Relaxed crystal structures

HfNb4O8 (Cmce), relaxed in r2SCAN:
{"group": "Cmce", "cell": {"a": 5.863, "b": 10.082, "c": 10.781}, "sites": [["Hf", "4a", 0, 0, 0], ["Nb", "8f", 0, 0.3371, 0.2407], ["Nb", "8e", 0.25, 0.0913, 0.25], ["O", "8f", 0, 0.1639, 0.1215], ["O", "8f", 0, 0.6758, 0.1413], ["O", "16g", 0.2371, 0.924, 0.1274]]}

ScNb3O6 (P63/mcm), relaxed in PBEsol:
{"group": "P6_3/mcm", "cell": {"a": 5.022, "c": 10.681}, "sites": [["Sc", "2b", 0, 0, 0], ["Nb", "6g", 0.6616, 0, 0.25], ["O", "12k", 0.3229, 0, 0.1286]]}

MgNb4O8 (F-43m), relaxed in r2SCAN:
{"group": "F-43m", "cell": {"a": 8.56}, "sites": [["Mg", "4a", 0, 0, 0], ["Nb", "16e", 0.6132, 0.6132, 0.6132], ["O", "16e", 0.3742, 0.3742, 0.3742], ["O", "16e", 0.8643, 0.8643, 0.8643]]}

YNb3O6 (R-3), relaxed in r2SCAN:
{"group": "R-3", "cell": {"a": 8.469, "c": 14.164}, "sites": [["Y", "6c", 0, 0, 0.2896], ["Nb", "18f", 0.2132, 0.029, 0.0796], ["O", "18f", 0.1827, 0.2028, 0.1732], ["O", "18f", 0.2381, 0.8448, 0.0057]]}
